Relaxed crystal structures

Th2SbON (I-4m2), relaxed in r2SCAN+rVV10:
{"group": "I-4m2", "cell": {"a": 4.038, "c": 12.844}, "sites": [["Th", "4e", 0, 0, 0.3454], ["N", "2c", 0, 0.5, 0.25], ["O", "2d", 0, 0.5, 0.75], ["Sb", "2a", 0, 0, 0]]}

Th2AsON (P3m1), relaxed in r2SCAN+rVV10:
{"group": "P3m1", "cell": {"a": 4.045, "c": 6.975}, "sites": [["As", "1a", 0, 0, 0], ["Th", "1b", "1/3", "2/3", 0.2752], ["Th", "1c", "2/3", "1/3", 0.7108], ["N", "1b", "1/3", "2/3", 0.6103], ["O", "1c", "2/3", "1/3", 0.3644]]}

Th2PON (P3m1), relaxed in r2SCAN+rVV10:
{"group": "P3m1", "cell": {"a": 4.023, "c": 6.848}, "sites": [["P", "1a", 0, 0, 0], ["Th", "1b", "1/3", "2/3", 0.2686], ["Th", "1c", "2/3", "1/3", 0.7144], ["N", "1b", "1/3", "2/3", 0.6117], ["O", "1c", "2/3", "1/3", 0.3606]]}

Th2SbON (P3m1), relaxed in r2SCAN+rVV10:
{"group": "P3m1", "cell": {"a": 4.098, "c": 7.368}, "sites": [["Sb", "1a", 0, 0, 0], ["Th", "1b", "1/3", "2/3", 0.292], ["Th", "1c", "2/3", "1/3", 0.6994], ["N", "1b", "1/3", "2/3", 0.6059], ["O", "1c", "2/3", "1/3", 0.3741]]}

Th2AsON (I-4m2), relaxed in r2SCAN+rVV10:
{"group": "I-4m2", "cell": {"a": 3.937, "c": 12.513}, "sites": [["Th", "4e", 0, 0, 0.3514], ["N", "2c", 0, 0.5, 0.25], ["O", "2d", 0, 0.5, 0.75], ["As", "2a", 0, 0, 0]]}

Th8SbAs3O4N4 (P3m1), relaxed in r2SCAN+rVV10:
{"group": "P3m1", "cell": {"a": 8.123, "c": 7.071}, "sites": [["Sb", "1a", 0, 0, -0.0027], ["As", "3d", 0.5, 0.5, 0.0009], ["Th", "3d", 0.1691, 0.8309, 0.282], ["Th", "1c", "2/3", "1/3", 0.2714], ["Th", "3d", 0.831, 0.169, 0.7049], ["Th", "1b", "1/3", "2/3", 0.7157], ["N", "3d", 0.1678, 0.8322, 0.6101], ["N", "1c", "2/3", "1/3", 0.6056], ["O", "3d", 0.8325, 0.1675, 0.3662], ["O", "1b", "1/3", "2/3", 0.3685]]}

Th14SbAs6O7N7 (P3), relaxed in r2SCAN+rVV10:
{"group": "P3", "cell": {"a": 10.727, "c": 7.03}, "sites": [["Sb", "1a", 0, 0, -0.0028], ["As", "3d", 0.2858, 0.8573, 0.0006], ["As", "3d", 0.7142, 0.1427, 0], ["Th", "3d", 0.1942, 0.2429, 0.2812], ["Th", "3d", 0.4768, 0.0958, 0.274], ["Th", "1b", "1/3", "2/3", 0.2762], ["Th", "3d", 0.806, 0.7572, 0.7052], ["Th", "3d", 0.5232, 0.9042, 0.7123], ["Th", "1c", "2/3", "1/3", 0.71], ["N", "3d", 0.1923, 0.2408, 0.6097], ["N", "3d", 0.4785, 0.096, 0.6088], ["N", "1b", "1/3", "2/3", 0.611], ["O", "3d", 0.8079, 0.7595, 0.3664], ["O", "3d", 0.5214, 0.9039, 0.3655], ["O", "1c", "2/3", "1/3", 0.3634]]}

ThSe2 (P-62m), relaxed in r2SCAN:
{"group": "P-62m", "cell": {"a": 7.779, "c": 4.395}, "sites": [["Th", "1b", 0, 0, 0.5], ["Th", "2c", "1/3", "2/3", 0], ["Se", "3f", 0.2595, 0, 0], ["Se", "3g", 0.5957, 0, 0.5]]}

Th2COSe (P3m1), relaxed in r2SCAN:
{"group": "P3m1", "cell": {"a": 4.089, "c": 7.166}, "sites": [["Se", "1a", 0, 0, 0], ["Th", "1b", "1/3", "2/3", 0.2787], ["Th", "1c", "2/3", "1/3", 0.6907], ["C", "1b", "1/3", "2/3", 0.6031], ["O", "1c", "2/3", "1/3", 0.3432]]}

Th2COTe (I-4m2), relaxed in r2SCAN:
{"group": "I-4m2", "cell": {"a": 4.128, "c": 13.183}, "sites": [["Th", "4e", 0, 0, 0.3386], ["C", "2c", 0, 0.5, 0.25], ["O", "2d", 0, 0.5, 0.75], ["Te", "2a", 0, 0, 0]]}

Th2COTe (I-4m2), relaxed in r2SCAN+rVV10:
{"group": "I-4m2", "cell": {"a": 4.114, "c": 13.066}, "sites": [["Th", "4e", 0, 0, 0.3395], ["C", "2c", 0, 0.5, 0.25], ["O", "2d", 0, 0.5, 0.75], ["Te", "2a", 0, 0, 0]]}

Th2COTe (Cccm), relaxed in r2SCAN+rVV10:
{"group": "Cccm", "cell": {"a": 13.072, "b": 5.834, "c": 5.825}, "sites": [["Th", "8l", 0.0896, 0.238, 0], ["C", "4a", 0, 0, 0.25], ["O", "4b", 0, 0.5, 0.25], ["Te", "4f", 0.25, 0.75, 0]]}

Th2COTe (P3m1), relaxed in r2SCAN+rVV10:
{"group": "P3m1", "cell": {"a": 4.118, "c": 7.566}, "sites": [["Te", "1a", 0, 0, 0], ["Th", "1b", "1/3", "2/3", 0.2968], ["Th", "1c", "2/3", "1/3", 0.6838], ["C", "1b", "1/3", "2/3", 0.6028], ["O", "1c", "2/3", "1/3", 0.3558]]}
